Relaxed structures: amorphous SiO2/HfO2 with an oxide layer of 50% P and 50% Sr

Each slab has the added oxide between SiO2 below and HfO2 above. Learned potentials melted, quenched and relaxed it. DFT then relaxed only its middle, for up to 12 steps.

A slab (Hf24O110P4Si24Sr4), relaxed in r2SCAN:
166
Lattice="10.5 0 0 0 10.5 0 0 0 30" pbc="T T F"
O 0.666 5.363 5.33
O 9.705 2.914 5.412
O 2.442 7.147 5.7
O 10.183 0.298 5.839
O 4.953 0.424 5.771
O 7.594 1.298 5.85
O 0.193 8.203 5.936
O 2.316 9.972 5.937
Si 10.303 4.247 6.146
Si 9.18 1.547 6.189
O 4.221 5.457 6.178
Si 0.956 6.766 6.153
O 5.508 2.968 6.306
O 6.653 5.391 6.443
O 4.506 8.368 6.399
Si 0.749 9.684 6.402
Si 6.073 1.426 6.453
Si 3.874 9.891 6.473
O 9.153 5.271 6.604
Si 3.725 6.947 6.636
Si 5.353 4.503 6.823
Si 7.882 5.614 7.449
O 0.578 3.699 7.467
O 9.308 1.839 7.787
O 0.909 6.389 7.753
O 6.154 0.969 8.018
O 0.769 9.697 8.035
O 3.804 10.355 8.037
O 7.91 7.113 8.099
O 3.369 6.848 8.232
O 5.13 4.514 8.444
Si 10.492 2.656 8.562
O 7.689 4.542 8.67
O 1.204 1.643 8.94
Si 2.011 6.292 8.938
Si 4.909 0.551 8.987
Si 0.957 0.063 9.406
Si 6.316 4.88 9.504
O 9.915 3.577 9.743
O 2.268 4.845 9.736
Si 7.743 7.382 9.674
O 4.516 1.905 9.777
O 6.504 6.395 10.088
O 1.308 7.091 10.143
O 7.562 8.901 10.08
O 5.369 10.083 10.189
O 9.164 6.998 10.278
O 1.981 9.936 10.545
O 10.2 10.398 10.49
O 6.042 3.93 10.726
Si 6.765 9.95 10.989
O 7.629 0.814 11.13
Si 4.975 2.766 11.07
Si 0.019 6.924 11.096
Si 10.004 3.851 11.323
Si 2.325 4.257 11.277
O 3.587 3.331 11.6
O 1.014 3.349 11.693
Si 0.712 9.777 11.677
O 10.185 5.452 11.834
O 8.719 3.123 11.975
O 0.295 8.181 12.091
Si 7.527 1.957 12.302
O 5.849 2.148 12.288
O 2.489 5.473 12.337
O 6.411 9.355 12.468
O 4.909 6.261 13.091
O 0.928 10.458 13.083
Si 3.514 5.579 13.612
O 8.644 9.441 13.701
O 7.761 1.601 13.802
P 7.217 9.055 13.799
O 7.119 7.489 13.93
O 7.171 4.967 13.966
Si 6.14 6.154 14.165
O 3.873 4.292 14.528
Sr 9.36 5.778 14.559
Sr 9.854 1.11 14.694
O 2.775 6.515 14.71
Sr 1.72 8.631 14.661
O 6.404 9.675 14.934
Sr 6.152 2.993 15.087
O 8.796 3.265 15.716
O 5.484 6.055 15.664
O 10.281 7.712 15.655
O 3.441 9.185 16.221
Hf 3.446 5.365 16.405
O 2.314 3.566 16.459
O 8.926 10.447 16.579
O 7.439 7.724 16.818
O 6.388 1.479 16.896
Hf 6.856 10.209 16.866
O 0.655 1.77 17.133
P 8.677 3.947 17.058
O 9.661 5.126 17.056
O 1.852 6.186 17.246
Hf 9.349 8.413 17.175
O 7.27 4.564 17.264
P 3.931 8.709 17.538
P 1.671 2.809 17.596
O 4.362 7.223 17.562
Hf 6.306 6.341 17.685
O 4.598 4.622 18.022
O 5.222 9.503 18.038
O 8.862 2.973 18.256
O 0.277 9.508 18.291
O 0.903 3.857 18.546
Hf 9.588 0.693 18.584
O 2.69 2.32 18.64
Hf 0.525 5.914 18.586
O 8.026 9.626 18.632
O 3.046 9.022 18.742
O 9.464 7.212 18.817
O 6.831 6.891 19.482
Hf 4.492 3.417 19.697
O 4.857 1.48 19.787
O 0.518 1.188 19.895
O 1.44 6.985 19.922
O 8.276 1.285 20.018
Hf 4.562 10.119 20.044
Hf 1.156 8.89 20.082
Hf 7.948 8.371 20.223
Hf 8.101 3.115 20.315
Hf 1.149 2.915 20.414
O 6.285 3.95 20.517
O 2.869 3.995 20.725
O 9.907 4.041 20.707
O 9.774 9.274 20.775
O 6.306 9.471 20.774
O 2.751 9.905 20.882
O 1.065 2.976 22.44
O 4.568 2.973 22.435
O 8.067 2.977 22.434
O 1.074 8.226 22.421
O 4.568 8.225 22.432
O 8.067 8.227 22.425
O 1.071 0.256 22.618
O 4.572 0.252 22.631
O 8.069 0.254 22.625
O 1.073 5.501 22.624
O 4.571 5.501 22.625
O 8.071 5.504 22.623
Hf 2.821 4.385 22.918
Hf 6.321 4.387 22.914
Hf 9.82 4.389 22.919
Hf 2.82 9.638 22.91
Hf 6.321 9.639 22.916
Hf 9.821 9.642 22.904
Hf 1.07 1.721 24.02
Hf 4.571 1.724 24.02
Hf 8.071 1.725 24.018
Hf 1.074 6.978 24.008
Hf 4.572 6.972 24.015
Hf 8.072 6.977 24.01
O 2.817 0.575 24.439
O 6.323 0.576 24.446
O 9.823 0.577 24.436
O 2.82 3.017 24.394
O 6.318 3.018 24.389
O 9.814 3.021 24.396
O 2.823 5.827 24.44
O 6.322 5.825 24.438
O 9.823 5.832 24.438
O 2.815 8.27 24.385
O 6.324 8.267 24.388
O 9.822 8.272 24.375

A slab (Hf24O110P4Si24Sr4), relaxed in r2SCAN:
166
Lattice="10.5 0 0 0 10.5 0 0 0 30" pbc="T T F"
O 9.567 7.525 5.247
O 6.724 8.22 5.226
O 1.742 6.793 5.703
O 4.538 7.1 5.747
Si 8.147 7.855 6.015
Si 0.199 6.823 6.226
Si 5.357 8.448 6.164
O 7.968 3.675 6.396
O 10.166 5.298 6.475
Si 3.17 6.574 6.475
O 4.016 9.436 6.506
O 6.979 1.038 6.688
O 5.403 3.307 6.676
O 3.407 5.007 6.727
O 8.493 9.266 6.797
O 7.877 6.436 6.86
Si 6.842 2.643 7.024
Si 8.683 5.002 7.081
O 6.141 8.973 7.521
Si 7.304 10.127 7.509
Si 4.506 4.257 7.643
O 0.11 7.643 7.627
O 3.148 7.397 7.88
Si 3.329 9.028 7.955
O 1.824 9.548 8.204
O 6.963 2.756 8.634
O 5.345 5.358 8.556
O 3.683 3.305 8.654
O 8.854 4.557 8.655
Si 0.592 8.653 8.791
O 7.638 0.006 9.036
O 9.391 1.949 9.281
O 4.172 9.455 9.271
O 10.077 9.801 9.275
Si 8.338 3.179 9.39
Si 9.039 0.404 9.717
Si 5.505 5.804 10.089
O 1.004 7.848 10.111
Si 3.261 3.757 10.19
O 1.82 4.522 10.27
O 5.105 7.296 10.406
O 7.043 5.602 10.587
Si 4.464 8.762 10.715
O 4.474 4.735 10.833
O 8.043 3.119 11.005
O 9.779 5.479 10.972
O 3.312 2.498 11.196
O 8.763 0.487 11.309
Si 0.83 5.146 11.443
O 3.103 8.525 11.547
O 5.594 9.637 11.466
Si 8.315 5.764 11.6
Si 1.528 8.031 11.679
Si 8.181 1.822 12.033
O 1.557 6.42 12.102
O 6.64 1.5 12.48
O 0.65 3.98 12.543
O 8.332 7.178 12.472
Si 2.969 1.733 12.601
O 1.363 1.43 12.651
O 0.658 8.881 12.658
Si 5.664 0.097 12.797
O 4.092 0.622 12.803
O 7.916 4.923 12.997
O 9.325 2.136 13.133
Sr 5.53 3.841 13.196
Si 0.374 2.597 13.312
O 3.225 2.758 13.852
Si 8.072 6.359 13.893
O 6.179 9.952 14.119
O 6.566 6.669 14.455
Sr 9.784 9.715 14.465
O 0.854 2.771 14.851
O 9.178 6.467 15
O 5.781 2.945 15.225
Si 2.419 2.646 15.343
O 8.602 1.034 15.61
O 4.729 5.848 15.808
O 2.481 1.115 15.936
O 9.013 3.606 15.896
P 6.073 6.51 15.989
O 1.006 9.542 16.122
O 3.064 3.834 16.17
Sr 5.771 0.22 16.405
O 3.46 9.401 16.447
P 8.803 2.215 16.528
O 6.935 5.412 16.617
Sr 2.622 6.972 16.561
Hf 5.082 3.8 16.737
O 6.097 7.811 16.704
P 2.234 10.232 16.712
Hf 9.197 5.492 16.877
O 7.476 2.343 17.384
O 0.412 6.381 17.384
O 10.01 1.96 17.464
O 4.615 2.067 17.588
O 8.645 7.192 17.761
O 2 10.469 18.213
O 3.014 5.703 18.549
O 9.082 4.316 18.724
O 5.974 9.663 18.705
O 2.034 2.892 18.827
O 5.51 4.143 18.882
Hf 10.327 7.69 18.895
O 9.163 9.402 18.852
Hf 7.286 8.174 18.991
O 2.104 7.974 19.121
Hf 0.209 2.559 19.302
Hf 7.233 2.909 19.334
Hf 3.869 2.577 19.405
P 2.418 6.484 19.691
O 6.179 6.796 19.733
O 8.711 1.679 19.921
O 5.927 1.7 20.094
O 0.943 6.159 20.094
O 8.951 7.025 20.166
O 3.57 0.845 20.271
O 0.609 0.872 20.336
Hf 2.143 9.908 20.308
Hf 5.416 10.308 20.523
Hf 9.244 5.136 20.625
Hf 5.201 5.349 20.586
Hf 9.281 10.39 20.579
O 3.458 6.472 20.803
O 7.38 4.222 20.919
O 0.325 8.947 20.896
O 7.36 9.346 20.907
O 0.11 3.708 20.961
O 3.99 3.75 21.019
O 3.868 9.047 21.02
O 2.09 5.029 22.654
O 5.585 5.031 22.656
O 9.086 5.034 22.654
O 2.082 10.28 22.662
O 5.593 10.281 22.659
O 9.087 10.287 22.659
O 2.088 2.5 22.85
O 5.586 2.502 22.846
O 9.087 2.507 22.854
O 2.085 7.752 22.851
O 5.586 7.753 22.856
O 9.086 7.757 22.85
Hf 0.338 3.618 23.137
Hf 3.837 3.618 23.137
Hf 7.336 3.62 23.136
Hf 0.336 8.872 23.143
Hf 3.836 8.866 23.142
Hf 7.336 8.872 23.144
Hf 2.086 1.033 24.245
Hf 5.587 1.034 24.241
Hf 9.086 1.034 24.245
Hf 2.085 6.279 24.24
Hf 5.585 6.281 24.243
Hf 9.085 6.284 24.238
O 0.338 4.988 24.608
O 3.836 4.985 24.612
O 7.335 4.988 24.611
O 0.334 10.238 24.62
O 3.838 10.237 24.611
O 7.34 10.239 24.619
O 0.337 2.181 24.668
O 3.837 2.179 24.667
O 7.334 2.182 24.666
O 0.334 7.429 24.667
O 3.833 7.428 24.67
O 7.336 7.43 24.669

A slab (Hf24O110P4Si24Sr4), relaxed in r2SCAN:
166
Lattice="10.5 0 0 0 10.5 0 0 0 30" pbc="T T F"
O 8.241 4.316 5.321
O 0.232 5.026 5.44
O 5.349 4.508 5.453
O 10.277 2.437 5.842
O 2.716 5.594 5.854
O 0.695 7.567 5.91
Si 9.689 3.949 6.026
Si 6.854 4.629 6.135
O 0.072 10.287 6.089
O 8.18 1.117 6.282
Si 1.188 6.043 6.258
O 2.595 9.152 6.269
Si 3.985 4.705 6.379
O 5.634 1.477 6.502
Si 9.772 1.103 6.641
O 3.477 3.138 6.617
O 6.851 6.189 6.645
Si 0.996 9.025 6.577
O 5.046 8.304 7.082
Si 7.044 1.832 7.197
Si 4.295 1.884 7.314
O 6.988 3.467 7.287
Si 3.743 9.258 7.418
O 3.729 0.395 7.632
O 4.532 5.652 7.629
Si 5.669 6.847 7.585
O 9.613 4.097 7.653
O 0.929 5.877 7.868
O 0.747 9.041 8.188
O 9.845 1.242 8.292
O 7.288 1.22 8.693
O 4.702 2.615 8.699
Si 10.188 5.199 8.692
O 3.22 8.6 8.812
O 8.946 6.193 8.976
O 6.398 7.083 9.01
Si 1.747 8.524 9.424
Si 8.687 1.448 9.457
Si 7.714 6.71 9.893
O 0.492 4.718 10.029
O 8.465 2.959 10.066
Si 4.314 3.341 10.11
O 3.207 4.593 10.076
O 1.692 7.023 10.07
O 8.876 0.249 10.542
Si 1.874 5.451 10.549
O 5.793 3.749 10.599
O 7.981 8.15 10.59
O 1.63 9.597 10.648
O 7.587 5.457 10.918
Si 7.369 3.83 10.972
O 3.673 2.233 11.107
Si 8.68 9.37 11.362
O 10.076 8.729 11.861
Si 1.079 9.233 12.123
O 1.857 5.543 12.18
O 7.617 3.199 12.415
Si 3.796 1.843 12.666
O 7.834 9.784 12.718
O 2.024 8.121 12.794
O 4.405 0.409 13.008
O 0.892 10.442 13.189
O 2.263 1.93 13.342
O 4.562 3.04 13.434
Si 1.758 6.632 13.37
O 8.854 5.049 13.658
O 8.277 7.595 13.66
Si 8.069 3.635 13.918
O 0.309 6.705 14.093
P 7.955 9.069 14.114
P 1.613 0.834 14.247
Si 9.242 6.433 14.272
O 2.883 6.303 14.483
O 6.649 4.03 14.651
O 8.874 2.622 14.77
Si 5.498 2.909 14.75
O 6.574 9.09 14.765
O 6.094 1.409 14.866
Hf 4.836 10.235 14.922
O 2.737 0.049 14.956
O 8.996 9.617 15.027
O 0.744 1.381 15.319
O 4.182 8.228 15.504
P 3.498 6.878 15.833
O 8.889 6.582 15.866
O 4.633 3.215 16.098
O 4.566 5.887 16.258
Sr 8.316 1.131 16.388
O 4.838 0.281 16.849
Sr 2.735 1.668 16.921
O 2.39 7.069 16.856
O 7.169 5.185 17.107
P 8.541 5.806 17.163
O 9.675 4.828 17.409
Hf 5.35 4.276 17.647
Sr 5.643 8.295 17.698
Sr 0.547 8.31 17.95
O 8.53 6.928 18.216
O 6.653 2.79 18.487
O 6.971 10.14 18.512
O 1.751 10.448 18.556
O 1.444 2.756 18.722
O 4.135 2.858 18.695
O 4.759 5.922 18.755
O 9.539 10.107 18.75
O 9.375 2.647 18.927
Hf 5.476 0.963 18.975
Hf 0.182 4.296 19.155
O 4.399 9.739 19.203
Hf 0.243 1.098 19.391
O 0.271 6.306 19.457
Hf 7.856 2.895 20.24
O 7.123 4.907 20.205
O 6.973 7.711 20.154
O 1.721 8.274 20.227
Hf 8.109 9.886 20.191
Hf 8.743 6.505 20.287
Hf 2.808 9.972 20.287
Hf 2.941 2.871 20.354
O 6.877 1.133 20.514
O 1.754 4.557 20.464
Hf 5.621 6.227 20.479
Hf 2.423 6.487 20.524
O 1.662 1.199 20.8
O 4.199 1.218 20.787
O 9.46 4.487 20.795
O 9.36 1.017 20.903
O 4.147 7.659 20.884
O 9.38 8.251 20.894
O 4.23 4.669 20.956
O 2.907 2.846 22.51
O 8.157 2.839 22.51
O 2.906 6.341 22.509
O 8.156 6.343 22.509
O 2.905 9.839 22.508
O 8.155 9.842 22.511
O 0.186 2.84 22.706
O 5.435 2.841 22.708
O 0.184 6.336 22.706
O 5.435 6.342 22.705
O 0.182 9.839 22.706
O 5.436 9.841 22.706
Hf 4.323 1.09 22.991
Hf 9.571 1.091 22.992
Hf 4.321 4.591 22.993
Hf 9.571 4.588 22.993
Hf 4.321 8.092 22.992
Hf 9.57 8.088 22.992
Hf 1.659 2.84 24.096
Hf 6.909 2.84 24.097
Hf 1.658 6.337 24.096
Hf 6.907 6.341 24.095
Hf 1.657 9.838 24.093
Hf 6.909 9.84 24.097
O 0.514 1.09 24.519
O 2.955 1.092 24.461
O 5.763 1.09 24.521
O 8.206 1.093 24.468
O 0.512 4.588 24.523
O 2.955 4.593 24.468
O 5.762 4.592 24.52
O 8.203 4.591 24.465
O 0.514 8.088 24.516
O 2.956 8.09 24.467
O 5.764 8.093 24.519
O 8.206 8.091 24.468

A slab (Hf24O110P4Si24Sr4), relaxed in r2SCAN:
166
Lattice="10.5 0 0 0 10.5 0 0 0 30" pbc="T T F"
O 6.974 1.133 5.3
O 1.548 0.157 5.524
O 4.211 0.313 5.481
O 9.504 0.503 5.49
O 8.792 3.213 5.49
Si 8.408 1.641 5.889
O 10.424 8.464 6.018
O 9.564 5.928 6.138
Si 5.689 0.572 6.151
Si 2.854 0.858 6.197
Si 0.152 10.073 6.184
O 3.076 2.492 6.271
Si 8.686 4.574 6.435
O 7.142 5.053 6.417
O 6.045 9.573 6.645
Si 9.586 7.378 6.915
O 4.683 4.481 7.034
O 8.088 7.968 7.014
O 5.433 1.809 7.187
Si 4.251 2.934 7.333
O 8.391 1.663 7.524
Si 5.97 5.375 7.481
O 5.741 6.997 7.56
Si 6.633 8.383 7.558
O 2.651 0.529 7.807
O 0.215 10.229 7.819
O 0.504 2.255 7.862
O 9.149 4.119 7.929
Si 9.465 2.589 8.325
Si 1.196 0.878 8.441
O 10.138 7.206 8.449
O 3.826 2.789 8.873
O 6.43 4.784 8.916
O 6.766 9.087 9
Si 5.148 3.811 9.669
O 9.174 2.463 9.895
Si 10.208 6.936 10.024
O 1.299 0.948 10.052
O 4.517 5.032 10.504
O 0.375 5.509 10.492
O 3.023 7.071 10.531
Si 6.218 9.129 10.499
O 5.75 2.627 10.563
O 0.641 8.135 10.615
O 5.32 10.455 10.69
O 8.791 7.055 10.812
O 5.526 7.688 10.847
Si 4.437 6.523 11.106
O 2.782 9.597 11.104
Si 2.102 8.179 11.25
Si 2.148 0.587 11.437
Si 5.021 1.395 11.37
O 7.504 9.384 11.408
O 3.436 1.598 11.468
Si 9.348 2.261 11.474
O 9.529 0.642 11.653
O 10.46 3.343 12.001
Si 0.335 4.923 12.025
Si 8.634 9.995 12.339
O 8.023 2.585 12.351
Si 8.773 7.105 12.468
O 4.212 6.287 12.715
O 1.401 0.475 12.817
O 1.795 5.058 12.777
O 5.672 1.493 12.855
O 9.85 5.918 12.859
O 2.03 7.703 12.873
O 9.444 8.664 12.87
O 7.423 7.032 13.245
Si 2.712 6.267 13.313
Si 7.16 1.724 13.424
O 7.863 0.235 13.581
Sr 0.828 9.356 14.449
O 7.178 2.468 14.842
O 2.919 6.135 14.941
Sr 6.96 8.323 15.094
O 5.142 10.084 15.176
O 0.144 7.301 15.796
O 8.97 9.67 15.767
O 10.109 4.819 16.1
O 2.945 0.624 16.221
O 2.594 8.269 16.202
P 4.477 0.282 16.308
P 3.014 6.804 16.341
P 9.852 6.253 16.499
O 8.335 6.698 16.556
O 5.244 1.617 16.71
Hf 7.057 2.613 16.774
O 0.432 0.204 16.931
O 4.452 6.694 16.893
P 9.398 10.412 16.976
O 8.703 1.357 17.102
Sr 1.081 3.109 17.094
O 7.251 4.447 17.247
O 2.112 6.01 17.297
O 4.442 9.925 17.612
Hf 2.195 9.7 17.757
O 10.01 6.206 18.161
O 8.947 9.845 18.332
Hf 7.79 5.94 18.44
O 0.653 8.57 18.697
O 2.818 3.122 18.795
O 9.996 2.854 18.935
O 6.624 7.651 18.874
O 3.118 8.105 18.914
O 6.889 2.377 18.959
Hf 4.748 6.759 19.016
Sr 4.534 1.446 19.111
Hf 1.433 6.722 19.161
Hf 8.747 1.274 19.413
O 5.928 5.175 19.371
O 2.481 0.083 19.489
O 3.248 5.756 19.823
O 8.362 4.969 20.138
O 7.593 0.014 20.399
O 10.269 0.421 20.392
O 0.947 5.223 20.375
Hf 6.68 3.695 20.525
Hf 2.828 3.908 20.528
Hf 10.072 9.054 20.452
Hf 10.081 3.838 20.627
Hf 6.603 8.924 20.612
Hf 3.26 9.203 20.68
O 4.94 10.179 20.67
O 4.777 3.016 20.994
O 4.816 7.674 20.971
O 8.412 7.949 21.033
O 1.33 7.983 21.036
O 8.376 2.565 21.107
O 1.285 2.749 21.166
O 3.07 3.808 22.733
O 6.582 3.806 22.736
O 10.078 3.808 22.736
O 3.074 9.056 22.728
O 6.582 9.056 22.73
O 10.077 9.056 22.729
O 3.072 1.279 22.928
O 6.578 1.278 22.925
O 10.075 1.28 22.931
O 3.076 6.528 22.929
O 6.574 6.526 22.925
O 10.074 6.527 22.929
Hf 1.324 2.395 23.22
Hf 4.825 2.392 23.212
Hf 8.327 2.397 23.218
Hf 1.324 7.642 23.211
Hf 4.826 7.643 23.213
Hf 8.325 7.644 23.211
Hf 3.074 5.056 24.32
Hf 6.575 5.059 24.319
Hf 10.074 5.057 24.322
Hf 3.074 10.303 24.315
Hf 6.577 10.307 24.315
Hf 10.075 10.304 24.316
O 1.324 0.95 24.746
O 4.826 0.952 24.738
O 8.324 0.954 24.745
O 1.327 3.76 24.696
O 4.822 3.761 24.684
O 8.33 3.762 24.695
O 1.323 6.204 24.743
O 4.826 6.204 24.746
O 8.321 6.205 24.743
O 1.327 9.007 24.685
O 4.826 9.011 24.684
O 8.328 9.01 24.686

A slab (Hf24O110P4Si24Sr4), relaxed in r2SCAN:
166
Lattice="10.5 0 0 0 10.5 0 0 0 30" pbc="T T F"
O 3.003 5.303 5.337
O 2.218 7.992 5.37
O 0.328 6.162 5.569
O 0.389 10.054 5.607
O 3.007 0.001 5.899
O 3.948 2.685 5.89
Si 1.937 6.441 5.875
O 8.006 0.011 6.028
O 5.602 4.932 6.117
O 9.13 8.247 6.096
Si 1.809 9.397 6.132
Si 4.059 4.326 6.182
O 8.254 5.712 6.334
Si 9.542 6.713 6.448
Si 9.46 9.825 6.39
Si 3.913 1.186 6.609
O 5.473 0.71 6.765
Si 6.841 5.403 7.114
Si 6.946 0.243 7.271
O 2.064 6.485 7.5
O 3.537 4.511 7.663
O 1.465 8.93 7.695
O 6.519 6.773 7.937
O 9.767 10.467 7.881
O 10.076 6.903 7.974
O 3.166 1.264 8.054
O 6.835 9.361 8.141
O 7.665 1.368 8.222
O 7.048 4.171 8.169
Si 1.074 7.456 8.335
Si 9.141 1.09 8.897
Si 6.793 7.977 8.996
O 10.055 2.446 9.132
Si 3.411 4.364 9.232
Si 6.358 3.322 9.357
O 2.082 3.493 9.51
Si 3.32 0.679 9.642
O 4.863 3.716 9.579
O 3.527 9.562 9.79
O 1.214 7.381 9.913
O 8.132 7.711 9.87
Si 0.532 3.427 10.041
O 4.784 1.255 10.124
O 0.051 4.975 10.128
O 3.459 5.71 10.084
O 5.635 8.088 10.082
O 8.828 0.218 10.181
O 6.952 2.466 10.508
O 1.982 0.948 10.573
Si 4.503 8.882 10.919
Si 0.603 6.279 10.955
Si 5.801 1.254 11.509
O 0.494 2.847 11.531
Si 8.434 7.566 11.465
Si 3.364 6.085 11.681
O 9.912 7.008 11.711
O 3.752 7.668 11.71
Si 8.706 0.1 11.77
Si 1.088 1.38 11.943
O 5.136 10.08 11.876
O 1.769 5.922 12.013
O 7.302 0.797 12.236
O 7.407 6.544 12.155
O 8.393 9.037 12.183
O 10.201 0.5 12.271
O 5.113 2.39 12.442
O 4.109 4.948 12.56
O 1.979 1.491 13.225
Si 5.016 3.764 13.345
O 6.49 4.432 13.412
Si 7.396 5.752 13.609
O 8.934 5.208 13.898
O 4.525 8.165 14.127
Sr 6.69 9.384 14.316
Sr 3.211 10.383 14.459
O 7.008 6.8 14.718
O 4.391 3.379 14.77
Sr 1.796 3.331 15.016
O 5.329 0.716 15.056
P 9.568 4.899 15.314
O 0.392 5.681 15.397
O 2.585 7.194 15.391
O 9.865 3.44 15.474
P 4.073 7.629 15.468
O 4.897 6.52 16.085
O 1.847 1.255 16.202
Hf 5.393 2.141 16.367
O 8.544 5.392 16.369
O 7.778 8.618 16.37
O 4.097 8.922 16.354
O 7.158 2.805 16.491
O 0.534 9.705 16.81
Hf 6.871 6.792 16.884
Hf 1.587 6.477 17.023
P 1.284 0.442 17.364
O 2.035 4.498 17.435
O 4.281 3.431 17.612
Hf 9.207 8.961 17.702
O 10.487 7.19 17.813
O 5.332 0.64 17.951
Hf 8.054 3.91 17.997
O 2.546 0.013 18.206
O 0.341 1.15 18.339
O 6.716 5.267 18.252
O 2.801 7.426 18.279
O 5.588 7.641 18.289
Hf 4.495 9.28 18.317
O 8.393 0.111 18.518
P 3.078 3.885 18.451
O 8.108 7.493 18.64
O 9.567 4.813 18.99
O 2.59 2.636 19.189
O 7.112 2.777 19.301
O 3.419 4.969 19.463
Hf 6.721 0.833 19.607
O 10.059 8.924 19.713
Hf 9.825 6.586 19.774
O 6.112 9.436 19.917
Hf 9.938 0.304 20.107
Hf 3.006 0.83 20.142
O 3.462 9.225 20.089
Hf 3.016 7.16 20.249
Hf 6.587 7.548 20.169
Sr 5.522 3.988 20.583
O 4.859 1.344 20.714
O 1.197 6.532 20.692
O 4.903 6.563 20.806
O 1.22 0.862 20.889
O 8.253 0.907 20.916
O 8.147 6.463 20.883
O 3.003 2.569 22.505
O 6.5 2.57 22.502
O 10.001 2.571 22.502
O 3.003 7.817 22.489
O 6.507 7.82 22.488
O 10.01 7.817 22.486
O 3.005 0.042 22.693
O 6.503 0.043 22.697
O 10.006 0.043 22.69
O 3.006 5.287 22.688
O 6.505 5.29 22.681
O 10.005 5.289 22.686
Hf 1.255 1.158 22.984
Hf 4.754 1.159 22.989
Hf 8.255 1.159 22.986
Hf 1.256 6.404 22.969
Hf 4.755 6.406 22.967
Hf 8.255 6.408 22.967
Hf 3.005 3.822 24.087
Hf 6.504 3.825 24.082
Hf 10.003 3.823 24.084
Hf 3.004 9.066 24.077
Hf 6.505 9.068 24.078
Hf 10.007 9.066 24.074
O 1.254 7.768 24.445
O 4.758 7.774 24.44
O 8.257 7.775 24.44
O 1.25 2.524 24.459
O 4.756 2.527 24.462
O 8.252 2.529 24.458
O 1.255 4.967 24.502
O 4.756 4.971 24.503
O 8.252 4.973 24.501
O 1.255 10.211 24.506
O 4.751 10.214 24.511
O 8.258 10.215 24.507
